Relaxed surfaces of ZrAl2 (P63/mmc)

Miller indices refer to the conventional cell with roughly a = 5.3 Å, c = 8.7 Å. A slab's termination, or an adsorbate's site, needn't be the most stable one. Unless it was free, the lattice is the bulk crystal's, which may come from another functional.

A (0001) slab (16 Al and 8 Zr atoms), relaxed in r2SCAN with the first 12 atoms held:
24
Lattice="5.2823 0 0 -2.6412 4.5746 0 0 0 30.8413" pbc="T T F"
Zr 0 3.05 11.865
Al 0 0 12.429
Zr 2.641 1.525 12.993
Al 0 1.563 14.611
Al -1.288 3.793 14.611
Al 1.288 3.793 14.611
Zr 2.641 1.525 16.23
Al 0 0 16.794
Zr 0 3.05 17.358
Al 1.353 0.781 18.976
Al 3.929 0.781 18.976
Al 2.641 3.012 18.976
Zr 2.641 1.525 7.647
Al 0 0 7.839
Zr 0 3.05 8.749
Al 1.349 0.779 10.208
Al 3.934 0.779 10.208
Al 2.641 3.017 10.208
Zr 0 3.05 20.569
Al 0 0 21.133
Zr 2.641 1.525 21.812
Al 0 1.558 23.27
Al -1.292 3.796 23.27
Al 1.292 3.796 23.27

A (10-10) slab (24 Al and 12 Zr atoms), relaxed in r2SCAN:
36
Lattice="5.2823 0 0 0 8.7298 0 0 0 27.2747" pbc="T T F"
Al 2.641 6.547 7.333
Zr 0 5.005 7.683
Zr 0 8.089 7.683
Al 1.24 2.182 8.249
Al 4.042 2.182 8.249
Al 2.641 0.002 9.042
Al 2.641 4.363 9.042
Al 1.294 6.547 9.834
Al 3.988 6.547 9.834
Zr 0 0.558 10.56
Al 2.641 2.182 10.592
Zr 0 3.807 10.56
Zr 2.641 4.94 12.128
Al 0 6.547 12.078
Zr 2.641 8.154 12.128
Al 1.355 2.182 12.841
Al 3.927 2.182 12.841
Al 0 0 13.637
Al 0 4.365 13.637
Al 1.355 6.547 14.434
Al 3.927 6.547 14.434
Zr 2.641 0.575 15.147
Zr 2.641 3.79 15.147
Al 0 2.182 15.197
Zr 0 4.923 16.715
Al 2.641 6.547 16.682
Zr 0 8.172 16.715
Al 1.294 2.182 17.441
Al 3.988 2.182 17.441
Al 2.641 4.367 18.233
Al 2.641 8.728 18.233
Al 1.24 6.547 19.026
Al 4.042 6.547 19.026
Zr 0 0.64 19.591
Zr 0 3.724 19.591
Al 2.641 2.182 19.941

A (11-20) slab (32 Al and 16 Zr atoms), relaxed in r2SCAN:
48
Lattice="8.7298 0 0 0 9.1492 0 0 0 25.499" pbc="T T F"
Al 2.182 4.086 7.573
Al 6.547 5.063 7.573
Al 2.182 1.596 8.648
Al 6.547 7.553 8.648
Al 0 0 8.822
Al 4.365 0 8.822
Zr 4.871 3.086 8.861
Zr 8.224 3.086 8.861
Zr 0.506 6.063 8.861
Zr 3.859 6.063 8.861
Al 6.547 0.781 10.036
Al 2.182 8.369 10.036
Al 2.182 3.757 10.093
Al 6.547 5.392 10.093
Zr 0.574 1.529 11.425
Zr 3.791 1.529 11.425
Al 6.547 3.002 11.416
Al 2.182 6.147 11.416
Zr 4.938 7.621 11.425
Zr 8.156 7.621 11.425
Al 0 4.575 11.452
Al 4.365 4.575 11.452
Al 6.547 0.768 12.673
Al 2.182 8.381 12.673
Al 2.182 3.807 12.826
Al 6.547 5.343 12.826
Al 0 0 14.047
Al 4.365 0 14.047
Al 2.182 1.572 14.083
Zr 4.938 3.046 14.074
Zr 8.156 3.046 14.074
Zr 0.574 6.103 14.074
Zr 3.791 6.103 14.074
Al 6.547 7.577 14.083
Al 6.547 0.817 15.406
Al 2.182 8.332 15.406
Al 2.182 3.794 15.463
Al 6.547 5.355 15.463
Zr 0.506 1.489 16.638
Zr 3.859 1.489 16.638
Zr 4.871 7.661 16.638
Zr 8.224 7.661 16.638
Al 0 4.575 16.677
Al 4.365 4.575 16.677
Al 6.547 2.978 16.851
Al 2.182 6.171 16.851
Al 6.547 0.489 17.926
Al 2.182 8.661 17.926

A (20-21) slab (40 Al and 20 Zr atoms), relaxed in r2SCAN with the first 20 atoms held:
60
Lattice="5.2823 0 0 2.6412 18.049 0 0 0 25.5513" pbc="T T F"
Zr 5.282 7.126 10.902
Al 2.641 3.063 11.413
Zr 2.641 17.049 11.925
Al 3.995 9.595 12.317
Al 6.57 9.595 12.317
Zr 5.282 12.44 12.294
Al 2.641 0.556 12.372
Al 2.641 7.285 12.52
Zr 5.282 2.131 12.746
Al 1.288 4.976 12.722
Al 3.995 4.976 12.722
Al 2.641 14.015 12.668
Zr 5.282 15.571 13.114
Al 2.641 11.508 13.626
Zr 5.282 7.445 14.138
Zr 2.641 2.836 14.507
Al 3.995 18.039 14.53
Al 6.57 18.039 14.53
Al 2.641 9 14.585
Al 2.641 15.73 14.732
Zr 2.642 0.192 7.677
Al 5.282 1.712 7.78
Al 3.899 10.729 7.856
Al 6.668 10.729 7.857
Zr 2.641 13.604 7.97
Al 5.282 15.276 8.038
Al 5.283 8.389 8.157
Al 1.308 6.075 8.253
Al 3.976 6.074 8.252
Zr 2.641 3.217 8.403
Zr 2.642 16.729 8.813
Al 5.283 12.672 9.145
Zr 2.642 8.577 9.625
Al 1.278 1.154 10.069
Al 4.005 1.154 10.069
Zr 5.283 3.996 10.063
Al 5.283 10.152 10.129
Al 5.283 16.873 10.302
Al 2.642 5.582 10.408
Zr 2.641 11.743 10.483
Al 3.936 14.577 10.482
Al 6.629 14.577 10.482
Al 5.282 4.411 14.896
Zr 5.282 10.585 14.867
Al 4.001 13.396 14.988
Al 6.564 13.396 14.988
Zr 2.64 6.008 15.446
Al 5.282 1.892 15.867
Zr 5.282 15.898 16.216
Zr 2.641 11.284 16.69
Al 1.322 8.493 16.758
Al 3.96 8.493 16.759
Al 5.282 6.164 16.861
Zr 2.641 0.958 17.049
Al 2.641 17.357 16.975
Al 1.383 3.821 17.165
Al 3.897 3.822 17.164
Al 5.282 13.002 17.36
Zr 2.641 14.42 17.376
Al 5.281 10.479 17.827

A (10-11) slab (48 Al and 24 Zr atoms), relaxed in r2SCAN with the first 26 atoms held:
72
Lattice="10.2035 0 0 -2.7346 10.2045 0 0 0 27.1559" pbc="T T F"
Zr 0.517 0.139 11.552
Zr -0.85 5.241 11.552
Al 2.867 2.102 12.168
Al 2.166 4.716 12.168
Al 1.5 7.204 12.168
Al 0.799 9.818 12.168
Al 4.734 4.003 12.489
Al 3.367 9.105 12.489
Al 7.969 0.802 12.81
Al 7.302 3.29 12.81
Al 6.602 5.905 12.81
Al 5.935 8.392 12.81
Zr 0.115 2.765 13.426
Zr -1.252 7.867 13.426
Al 2.2 0.59 14.144
Zr 5.217 1.398 14.102
Al 0.833 5.692 14.144
Zr 3.85 6.5 14.102
Al 8.469 5.004 14.515
Al 7.101 10.106 14.515
Zr 2.884 3.507 14.929
Al 5.901 4.316 14.886
Zr 1.517 8.61 14.929
Al 4.534 9.418 14.886
Zr 7.986 2.14 15.604
Zr 6.619 7.242 15.604
Zr 0.573 8.354 7.699
Al 5.498 0.143 8.077
Al 4.975 2.707 8.13
Al 4.308 5.254 8.125
Al 3.481 7.73 8.077
Al 7.441 1.957 8.525
Al 6.077 7.137 8.499
Al -1.422 6.395 8.647
Al -2.142 9.051 8.643
Al -0.192 1.258 8.79
Al -0.887 3.911 8.784
Zr 2.861 0.749 9.385
Zr 1.491 5.883 9.389
Zr 6.623 4.524 9.939
Zr 5.234 9.588 9.959
Al 3.605 3.704 10.075
Al 2.232 8.8 10.081
Al 0.981 2.998 10.46
Al -0.367 8.105 10.464
Al 8.631 2.312 10.842
Al 7.287 7.423 10.804
Zr 5.598 1.509 10.92
Zr 4.241 6.598 10.925
Al 0.773 1.618 16.278
Al 0.106 4.082 16.269
Al -0.616 6.714 16.265
Al -1.27 9.189 16.274
Al 3.374 0.912 16.545
Al 2.017 5.999 16.541
Al 5.925 0.193 16.854
Al 5.279 2.788 16.895
Al 4.603 5.326 16.899
Al 3.867 7.897 16.857
Zr 6.237 9.878 17.448
Zr 7.612 4.758 17.477
Zr 1.134 8.503 18.013
Zr 2.556 3.42 18.06
Al -0.485 2.613 18.469
Al -1.853 7.696 18.482
Al 7.168 1.766 18.602
Al 5.736 7.159 18.602
Zr 1.572 0.455 18.845
Zr 0.216 5.501 18.818
Al 4.437 1.071 19.069
Al 3.019 6.381 19.075
Zr 3.807 9.222 19.444

A (11-22) slab (40 Al and 20 Zr atoms), relaxed in r2SCAN:
60
Lattice="9.1492 0 0 0 10.2035 0 0 0 26.2984" pbc="T T F"
Al 1.579 5.65 7.654
Zr 7.601 1.806 8.448
Al 0.934 0.017 8.539
Al 8.432 4.856 8.528
Al 3.812 4.979 8.501
Zr 6.102 7.028 8.453
Al 5.209 9.935 8.493
Al 0.037 7.469 8.618
Al 4.476 2.249 8.661
Zr 1.506 2.9 8.97
Zr 3.025 7.901 8.98
Al 6.137 4.199 9.659
Al 7.575 9.361 9.673
Zr 3.036 0.503 10.629
Zr 1.545 5.594 10.674
Al 8.37 3.587 10.822
Al 5.355 8.704 10.822
Al 9.133 0.989 10.869
Al 3.792 3.522 10.888
Al 4.583 6.091 10.857
Al 0.78 8.646 10.882
Zr 7.597 6.6 11.127
Zr 6.103 1.501 11.166
Al 1.562 2.857 12.021
Al 3.013 7.965 12.014
Zr 6.114 4.249 12.849
Zr 7.626 9.34 12.862
Al 3.789 2.21 13.136
Al 0 4.734 13.149
Al 0.78 7.317 13.127
Al 4.575 9.836 13.149
Al 8.369 2.152 13.172
Al 5.36 7.259 13.162
Zr 1.523 0.128 13.436
Zr 3.035 5.22 13.45
Al 6.136 1.503 14.284
Al 7.587 6.612 14.277
Zr 3.047 7.968 15.132
Zr 1.552 2.869 15.171
Al 8.37 0.822 15.417
Al 4.566 3.377 15.441
Al 5.357 5.947 15.41
Al 0.016 8.48 15.429
Al 3.794 0.765 15.477
Al 0.779 5.882 15.476
Zr 7.604 3.875 15.625
Zr 6.113 8.966 15.67
Al 1.574 0.108 16.625
Al 3.013 5.27 16.64
Zr 6.124 1.568 17.318
Zr 7.643 6.569 17.328
Al 4.674 7.22 17.637
Al 9.112 2 17.681
Zr 3.047 2.441 17.845
Al 5.337 4.489 17.798
Al 0.717 4.612 17.771
Al 8.215 9.452 17.76
Al 3.94 9.737 17.805
Zr 1.548 7.662 17.851
Al 7.571 3.819 18.644

A (10-13) slab (40 Al and 20 Zr atoms), relaxed in r2SCAN with the first 24 atoms held:
60
Lattice="5.2823 0 0 2.6412 16.2651 0 0 0 26.6162" pbc="T T F"
Zr 2.641 8.618 11.065
Al 3.995 11.4 11.213
Al 6.57 11.4 11.213
Zr 5.282 14.215 11.341
Al 5.282 7.028 11.408
Zr 2.641 16.107 11.475
Al 1.288 2.656 11.602
Al 3.995 2.656 11.602
Zr 2.641 5.439 11.75
Al 5.282 9.518 12.411
Al 2.641 13.231 12.636
Al 2.641 0.678 12.86
Zr 5.282 4.758 13.521
Al 1.353 7.54 13.669
Al 3.929 7.54 13.669
Zr 2.641 10.355 13.796
Al 2.641 3.168 13.863
Zr 5.282 12.247 13.93
Al 3.995 15.061 14.058
Al 6.57 15.061 14.058
Zr 5.282 1.579 14.206
Al 2.641 5.658 14.866
Al 5.282 9.371 15.091
Al 2.641 13.084 15.316
Al 2.641 1.32 7.648
Al 5.282 4.437 7.845
Al 2.641 8.578 8.044
Al 3.965 15.373 8.7
Al 6.6 15.373 8.7
Al 2.641 10.956 8.844
Zr 5.282 12.524 8.763
Zr 5.282 1.786 8.907
Zr 2.641 3.78 9.045
Al 1.343 6.535 9.069
Al 3.939 6.535 9.069
Zr 5.282 9.308 9.281
Al 2.641 13.455 9.924
Al 2.641 0.829 10.218
Al 5.282 4.561 10.437
Zr 2.641 0.926 15.989
Al 1.28 3.633 16.134
Al 4.002 3.633 16.134
Zr 5.282 6.459 16.26
Al 2.641 15.598 16.333
Zr 2.641 8.419 16.398
Al 3.936 11.215 16.533
Al 6.629 11.215 16.533
Zr 5.282 13.982 16.634
Al 5.282 1.792 17.555
Al 2.641 5.421 17.641
Al 5.282 9.221 17.803
Zr 2.641 13.242 18.352
Zr 2.641 2.567 18.563
Al 4.015 15.939 18.602
Al 6.549 15.939 18.602
Zr 5.282 4.572 18.675
Al 5.282 11.845 18.846
Al 1.318 7.285 18.961
Al 3.964 7.285 18.961
Zr 2.641 10.13 18.961

A (10-12) slab (32 Al and 16 Zr atoms), relaxed in r2SCAN:
48
Lattice="5.2823 0 0 0 12.6459 0 0 0 27.3956" pbc="T T F"
Zr 0 3.483 7.766
Al 1.317 0.791 7.885
Al 3.965 0.791 7.885
Al 0 6.443 8.326
Zr 2.641 10.615 8.442
Al 0 8.992 8.792
Al 2.641 2.771 8.967
Al 0 11.73 9.406
Zr 2.641 7.546 9.56
Al 1.264 4.857 10.028
Al 4.018 4.857 10.028
Zr 0 2.073 10.411
Zr 2.641 0.078 10.653
Al 1.341 9.944 11.024
Al 3.941 9.944 11.024
Zr 0 7.23 11.471
Al 2.641 3.114 11.626
Al 2.641 5.747 12.109
Al 0 12.033 12.111
Al 2.641 8.379 12.612
Zr 0 4.24 12.789
Al 1.353 1.471 13.159
Al 3.929 1.471 13.159
Zr 2.641 11.344 13.582
Zr 0 9.452 13.814
Al 1.288 6.679 14.236
Al 3.995 6.679 14.236
Zr 2.641 3.91 14.606
Al 0 12.417 14.784
Al 0 2.404 15.286
Al 2.641 8.763 15.285
Al 0 5.036 15.769
Zr 2.641 0.92 15.924
Al 1.3 10.852 16.372
Al 3.983 10.852 16.372
Zr 0 8.072 16.743
Zr 2.641 6.077 16.984
Al 1.377 3.293 17.368
Al 3.906 3.293 17.368
Zr 0 0.605 17.836
Al 2.641 9.067 17.989
Al 0 5.38 18.429
Al 2.641 11.804 18.603
Zr 0 10.181 18.953
Al 2.641 1.707 19.069
Al 1.324 7.359 19.51
Al 3.958 7.359 19.51
Zr 2.641 4.667 19.63

A (21-30) slab (48 Al and 24 Zr atoms), relaxed in r2SCAN:
72
Lattice="8.7298 0 0 0 13.9757 0 0 0 24.7979" pbc="T T F"
Al 6.547 5.752 7.627
Al 2.182 11.522 7.671
Zr 4.929 12.994 7.741
Zr 8.165 12.994 7.741
Al 2.182 4.792 7.808
Al 0.001 10.027 8.11
Al 4.364 10.027 8.11
Al 6.547 1.497 8.175
Al 6.547 8.4 8.238
Al 2.182 13.824 8.65
Zr 0.503 6.991 8.709
Zr 3.862 6.991 8.709
Zr 4.908 3.994 9.226
Zr 8.186 3.994 9.226
Al 6.547 11.011 9.192
Al 2.182 2.576 9.393
Al 2.182 9.468 9.455
Al 0.014 1.006 9.806
Al 4.351 1.006 9.806
Al 6.547 6.528 10.041
Al 6.547 13.455 10.119
Al 2.182 4.963 10.342
Zr 0.57 11.988 10.417
Zr 3.795 11.988 10.417
Al 6.547 2.022 10.949
Zr 4.95 8.977 10.967
Zr 8.144 8.977 10.967
Al 2.182 7.533 11.212
Al 2.182 0.498 11.289
Al 4.369 5.989 11.528
Al 8.726 5.989 11.528
Al 6.547 4.443 11.802
Al 6.547 11.486 11.785
Zr 0.564 2.983 12.061
Zr 3.8 2.983 12.061
Al 2.182 9.958 12.055
Zr 4.929 0.012 12.737
Zr 8.165 0.012 12.737
Al 6.547 7.012 12.743
Al 2.182 5.484 13.013
Al 2.182 12.527 12.996
Al 0.004 10.982 13.27
Al 4.361 10.982 13.27
Al 6.547 2.496 13.509
Al 6.547 9.437 13.586
Al 2.182 0.973 13.849
Zr 0.585 7.993 13.831
Zr 3.78 7.993 13.831
Zr 4.935 4.982 14.381
Zr 8.16 4.982 14.381
Al 6.547 12.007 14.456
Al 2.182 3.515 14.679
Al 2.182 10.443 14.756
Al 4.379 1.989 14.992
Al 8.716 1.989 14.992
Al 6.547 7.502 15.343
Al 6.547 0.419 15.405
Al 2.182 5.96 15.606
Zr 0.544 12.976 15.572
Zr 3.821 12.976 15.572
Al 6.547 3.147 16.148
Zr 4.867 9.98 16.089
Zr 8.227 9.98 16.089
Al 2.182 1.498 16.623
Al 2.182 8.571 16.559
Al 4.366 6.944 16.687
Al 8.729 6.944 16.687
Al 6.547 12.178 16.99
Zr 0.564 3.976 17.057
Zr 3.801 3.976 17.057
Al 6.547 5.448 17.127
Al 2.182 11.219 17.17

A (11-21) slab (40 Al and 20 Zr atoms), relaxed in r2SCAN with the first 21 atoms held:
60
Lattice="9.1492 0 0 4.5746 9.1206 0 0 0 27.6085" pbc="T T F"
Zr 3.05 2.108 11.761
Al 9.149 2.648 11.924
Zr 6.099 3.188 12.087
Al 5.356 0.186 12.525
Al 0.781 0.167 12.587
Al 10.712 4.737 12.556
Zr 6.099 6.286 13.025
Al 9.149 6.826 13.188
Zr 12.199 7.366 13.351
Al 3.793 4.364 13.789
Al 7.586 8.915 13.82
Al 8.368 4.345 13.851
Zr 7.624 1.343 14.289
Al 4.575 1.883 14.452
Zr 1.525 2.423 14.615
Al 6.137 3.972 15.084
Al 5.356 8.542 15.053
Al 9.931 8.523 15.115
Zr 10.674 5.521 15.553
Al 4.575 6.061 15.716
Zr 7.624 6.601 15.879
Al 9.64 1.603 7.566
Al 10.711 6.425 7.601
Zr 6.087 7.897 8.106
Al 9.104 8.318 8.202
Zr 12.225 8.827 8.436
Al 3.787 5.959 8.635
Al 2.955 1.315 8.654
Al 8.444 5.814 8.703
Zr 7.638 2.857 9.322
Al 4.515 3.386 9.418
Zr 10.693 3.95 9.504
Al 0.799 0.941 10.003
Al 5.353 0.949 9.975
Al 6.15 5.478 9.962
Zr 10.691 7.048 10.584
Al 4.582 7.562 10.668
Zr 7.609 8.116 10.839
Al 8.382 5.141 11.218
Al 7.58 0.562 11.301
Al 3.784 5.086 11.29
Al 3.793 3.561 16.422
Al 8.375 3.622 16.351
Al 12.151 8.15 16.351
Zr 3.039 0.586 16.778
Al 9.163 1.16 16.977
Zr 6.11 1.667 17.117
Al 5.383 7.782 17.631
Al 10.717 3.225 17.705
Al 9.914 7.764 17.669
Zr 6.104 4.813 18.077
Al 9.081 5.316 18.247
Zr 3.081 5.837 18.339
Al 8.222 2.713 18.989
Al 3.948 2.894 18.954
Al 7.543 7.441 18.979
Zr 12.221 8.991 19.208
Al 4.58 0.434 19.445
Zr 1.558 0.886 19.525
Al 5.075 7.124 20.061

A (20-21) slab (80 Al and 40 Zr atoms), relaxed in r2SCAN:
120
Lattice="10.5646 0 0 2.6412 18.049 0 0 0 26.0631" pbc="T T F"
Al 10.565 4.075 7.71
Zr 2.677 0.187 8.189
Zr 7.887 0.187 8.188
Al 10.564 1.567 8.215
Al 5.282 1.724 8.28
Al 3.9 10.727 8.365
Al 6.666 10.73 8.365
Al 9.184 10.734 8.353
Al 11.948 10.73 8.355
Zr 2.643 13.623 8.48
Zr 7.921 13.606 8.475
Al 5.29 15.283 8.55
Al 10.558 15.281 8.552
Al 1.349 6.065 8.741
Al 9.216 6.065 8.742
Al 5.284 8.382 8.692
Al 10.564 8.381 8.679
Al 3.998 6.071 8.833
Al 6.568 6.072 8.833
Zr 2.59 3.25 8.907
Zr 7.975 3.25 8.909
Zr 2.642 16.733 9.316
Zr 7.924 16.732 9.34
Al 10.566 12.675 9.649
Al 5.282 12.674 9.651
Zr 2.642 8.56 10.112
Zr 7.924 8.56 10.114
Al 1.28 1.166 10.585
Al 4.005 1.168 10.585
Al 6.56 1.168 10.585
Al 9.283 1.166 10.585
Zr 5.282 3.992 10.593
Al 5.283 10.158 10.636
Al 10.565 10.158 10.624
Zr 10.565 3.982 10.684
Al 5.285 16.887 10.811
Al 10.563 16.885 10.814
Al 2.642 5.568 10.944
Al 7.923 5.568 10.944
Zr 2.642 11.744 10.988
Zr 7.924 11.742 10.992
Al 3.935 14.585 10.985
Al 6.631 14.58 10.986
Al 9.218 14.58 10.988
Al 11.911 14.585 10.986
Zr 10.565 7.11 11.433
Zr 5.282 7.118 11.466
Al 2.646 3.053 11.951
Al 7.918 3.052 11.951
Zr 2.638 17.061 12.44
Zr 7.926 17.052 12.465
Al 3.995 9.601 12.809
Al 6.569 9.6 12.81
Al 9.275 9.596 12.795
Al 11.855 9.596 12.795
Zr 5.282 12.449 12.8
Zr 10.566 12.449 12.786
Al 2.642 0.543 12.896
Al 7.922 0.542 12.899
Al 2.636 7.286 13.031
Al 7.928 7.285 13.032
Al 2.642 14.029 13.164
Al 7.922 14.027 13.167
Zr 5.282 2.122 13.263
Zr 10.563 2.122 13.277
Al 1.29 4.975 13.268
Al 3.995 4.97 13.253
Al 6.569 4.97 13.254
Al 9.275 4.974 13.268
Zr 5.28 15.568 13.599
Zr 10.567 15.558 13.623
Al 2.647 11.518 14.112
Al 7.919 11.518 14.113
Zr 5.282 7.453 14.597
Zr 10.564 7.46 14.63
Zr 2.641 2.829 15.071
Zr 7.923 2.827 15.075
Al 2.642 9.003 15.119
Al 7.922 9.002 15.119
Al 3.988 18.039 15.075
Al 6.574 18.039 15.077
Al 9.271 18.034 15.078
Al 11.859 18.034 15.077
Al 2.643 15.735 15.249
Al 7.921 15.733 15.252
Al 5.282 4.413 15.427
Al 10.564 4.412 15.439
Zr 10.564 10.588 15.38
Zr 5.282 10.579 15.47
Al 4.004 13.403 15.479
Al 6.56 13.402 15.479
Al 9.284 13.404 15.478
Al 11.846 13.405 15.478
Zr 2.641 6.01 15.949
Zr 7.922 6.011 15.951
Al 5.282 1.897 16.413
Al 10.564 1.896 16.414
Zr 5.282 15.887 16.723
Zr 10.564 15.887 16.748
Al 3.996 8.498 17.23
Al 6.567 8.499 17.23
Zr 2.59 11.32 17.154
Zr 7.975 11.32 17.156
Al 1.348 8.505 17.321
Al 9.215 8.506 17.322
Al 5.281 6.189 17.371
Al 10.565 6.189 17.384
Al 2.648 17.339 17.511
Al 7.916 17.336 17.514
Zr 7.921 0.947 17.583
Zr 2.643 0.965 17.588
Al 1.381 3.837 17.71
Al 3.899 3.841 17.698
Al 6.664 3.844 17.698
Al 9.181 3.84 17.708
Al 5.283 12.846 17.783
Al 10.566 13.004 17.848
Zr 2.677 14.384 17.876
Zr 7.888 14.383 17.874
Al 10.565 10.495 18.353
